Relaxed structures from a DFT study of a free-standing (111) film of 5 cation layers cut from monoclinic (P21/c) Hf0.5Zr0.5O2; Hf and Zr in alternate planes, with 4 HF taken up on each face per 49 Å² cell

They can include metastable forms, forms that only their symmetry keeps from distorting, and reference structures, such as a clean host or a free molecule. Many lattices were held, and may come from another functional. Learned potentials proposed many of the starting structures, and made any amorphous part.

A film (8 F, 8 H, 10 Hf, 40 O and 10 Zr atoms), relaxed in r2SCAN+rVV10:
76
Lattice="7.2949 0 0 -3.1298 6.7151 0 0 0 30.5" pbc="T T F"
H 2.259 2.516 7.016
O 1.516 2.059 7.428
H 0.709 2.629 7.417
F 5.013 0.809 7.503
H 1.662 5.429 7.711
F 3.931 4.554 7.908
H -1.858 5.696 7.854
F -0.512 3.488 8.08
O -1.162 6.071 8.423
O 1.601 5.294 8.667
F -0.21 0.95 8.986
O 3.546 2.097 9.27
Zr 5.058 0.658 9.458
Zr 1.788 1.136 9.499
Hf 3.244 4.136 9.72
Hf -0.226 4.599 9.699
O 1.299 3.192 10.145
O 5.194 4.266 10.316
O 0.124 6.563 10.498
O 2.917 5.897 10.746
O 5.647 1.688 11.176
O 1.137 0.926 11.493
O 3.29 3.307 11.753
O -0.132 4.378 11.913
Zr 5.259 3.38 12.278
Zr 1.389 2.921 12.371
Hf 6.516 0.214 12.455
Hf -0.485 6.449 12.588
O -2.399 5.504 12.941
O 1.492 6.583 13.103
O -0.483 2.165 13.366
O 2.359 1.462 13.646
O 1.854 3.957 14.074
O 4.668 3.231 14.336
O -0.415 5.572 14.52
O 3.446 6.664 14.721
Zr 1.553 5.702 15.112
Zr -2.333 5.212 15.17
Hf 2.814 2.52 15.342
Hf 6.217 2.025 15.401
O 4.319 1.085 15.785
O 0.901 2.138 15.954
O 3.103 4.484 16.198
O -1.333 3.76 16.443
O -1.839 6.252 16.869
O 0.959 5.549 17.166
O 6.29 1.135 17.37
O 2.87 2.248 17.562
Zr 0.964 1.277 17.918
Zr 4.392 0.805 18.057
Hf -0.907 4.806 18.142
Hf 2.516 4.342 18.233
O 0.608 3.372 18.594
O 4.492 4.412 18.737
O 2.471 0.069 19.03
O 2.182 6.034 19.327
O 4.888 1.822 19.773
O 0.359 1.154 20.032
O 2.584 3.453 20.175
O -0.818 4.55 20.37
Zr 0.715 3.135 20.828
Zr 4.532 3.596 20.812
Hf 5.862 0.355 21.039
Hf -1.3 6.587 21.005
O 4.232 5.645 21.25
F 3.839 0.02 21.46
O 6.175 2.392 21.866
O 1.689 1.625 22.082
F 0.987 4.211 22.483
F 3.838 3.183 22.632
H 2.376 1.991 22.665
H 6.105 2.259 22.821
F 5.849 0.163 22.988
O -1.016 5.691 23.047
H -0.213 5.114 23.084
H -1.763 5.268 23.484

A film (8 F, 8 H, 10 Hf, 40 O and 10 Zr atoms), relaxed in r2SCAN+rVV10:
76
Lattice="7.2949 0 0 -3.1298 6.7151 0 0 0 29.8" pbc="T T F"
F 5.105 0.899 7.021
F 1.417 2.039 7.131
H 5.766 3.232 7.115
H 0.025 2.696 7.189
H 1.692 5.344 7.16
H -1.797 5.706 7.322
F 4.069 4.482 7.403
O -0.68 3.291 7.579
O -1.063 6.034 7.867
O 1.642 5.258 8.122
F -0.188 0.65 8.524
O 3.583 2.092 8.783
Zr 1.797 1.138 8.907
Zr 5.066 0.632 8.968
Hf 3.262 4.113 9.192
Hf -0.193 4.618 9.232
O 1.289 3.186 9.618
O 5.214 4.297 9.806
O 0.142 6.549 9.974
O 2.851 5.827 10.289
O 5.705 1.688 10.631
O 1.153 0.917 10.96
O 3.314 3.259 11.216
O -0.113 4.388 11.394
Zr 1.398 2.908 11.838
Zr 5.269 3.375 11.76
Hf 6.534 0.204 11.929
Hf -0.479 6.461 12.065
O -2.387 5.494 12.418
O 1.491 6.638 12.592
O -0.474 2.175 12.841
O 2.339 1.46 13.135
O 1.879 3.972 13.526
O 4.677 3.234 13.811
O -0.402 5.565 13.987
O 3.461 6.673 14.186
Zr 1.563 5.713 14.575
Zr -2.32 5.22 14.65
Hf 2.816 2.535 14.807
Hf 6.23 2.035 14.881
O 4.319 1.097 15.262
O 0.903 2.175 15.439
O 3.111 4.499 15.662
O -1.347 3.766 15.936
O -1.804 6.282 16.331
O 0.968 5.557 16.63
O 6.304 1.099 16.829
O 2.872 2.275 17.023
Zr 0.967 1.289 17.409
Zr 4.372 0.83 17.5
Hf -0.905 4.839 17.629
Hf 2.518 4.347 17.685
O 0.605 3.394 18.072
O 4.477 4.483 18.209
O 2.492 0.094 18.518
O 2.137 6.049 18.805
O 4.968 1.888 19.166
O 0.361 1.18 19.511
O 2.601 3.415 19.601
O -0.828 4.568 19.842
Zr 0.718 3.18 20.298
Zr 4.528 3.623 20.274
Hf 5.874 0.384 20.396
Hf -1.28 6.595 20.582
O 4.184 5.679 20.678
F 3.877 0.291 20.965
O 6.148 2.358 21.365
O 1.623 1.692 21.594
F 1.177 4.387 21.793
F 3.809 3.253 22.092
H 2.317 2.056 22.168
H 6.057 2.439 22.322
F -1.115 5.765 22.343
H 1.871 5.806 22.587
O 2.597 6.469 22.581
H 3.392 5.95 22.779

A film (8 F, 8 H, 10 Hf, 40 O and 10 Zr atoms), relaxed in r2SCAN+rVV10:
76
Lattice="7.2949 0 0 -3.1298 6.7151 0 0 0 30.3" pbc="T T F"
H 2.253 2.52 7.006
O 1.514 2.061 7.42
H 0.704 2.628 7.411
F 5.018 0.812 7.495
H 1.667 5.436 7.704
H -1.856 5.7 7.848
F 3.936 4.564 7.903
F -0.516 3.485 8.077
O -1.156 6.075 8.411
O 1.604 5.298 8.659
F -0.205 0.944 8.977
O 3.549 2.103 9.258
Zr 5.061 0.664 9.451
Zr 1.792 1.14 9.489
Hf 3.247 4.142 9.713
Hf -0.224 4.604 9.689
O 1.301 3.197 10.136
O 5.196 4.277 10.31
O 0.127 6.57 10.489
O 2.914 5.9 10.743
O 5.656 1.697 11.165
O 1.139 0.93 11.483
O 3.295 3.304 11.743
O -0.128 4.386 11.901
Zr 5.262 3.387 12.272
Hf 6.521 0.223 12.448
Zr 1.388 2.927 12.358
Hf -0.483 6.455 12.577
O -2.395 5.51 12.933
O 1.492 6.601 13.094
O -0.479 2.176 13.359
O 2.352 1.466 13.639
O 1.862 3.969 14.054
O 4.673 3.241 14.328
O -0.408 5.571 14.505
O 3.452 6.676 14.707
Zr 1.56 5.713 15.096
Zr -2.325 5.225 15.165
Hf 2.813 2.533 15.321
Hf 6.226 2.039 15.4
O 4.317 1.098 15.775
O 0.901 2.168 15.953
O 3.108 4.498 16.179
O -1.347 3.77 16.451
O -1.812 6.281 16.851
O 0.965 5.559 17.148
O 6.299 1.106 17.347
O 2.869 2.274 17.539
Zr 0.965 1.289 17.925
Zr 4.369 0.831 18.017
Hf -0.908 4.84 18.147
Hf 2.516 4.347 18.202
O 0.603 3.394 18.587
O 4.475 4.479 18.725
O 2.49 0.095 19.035
O 2.137 6.05 19.319
O 4.964 1.887 19.685
O 0.358 1.181 20.027
O 2.598 3.416 20.118
O -0.83 4.568 20.36
Zr 0.715 3.179 20.814
Zr 4.527 3.623 20.79
Hf 5.872 0.383 20.913
Hf -1.282 6.594 21.1
O 4.182 5.678 21.193
F 3.875 0.286 21.481
O 6.146 2.357 21.881
O 1.622 1.693 22.109
F 1.172 4.385 22.311
F 3.806 3.252 22.607
H 2.314 2.056 22.686
H 6.056 2.439 22.839
F -1.121 5.768 22.863
H 1.871 5.796 23.097
O 2.594 6.463 23.094
H 3.391 5.948 23.294
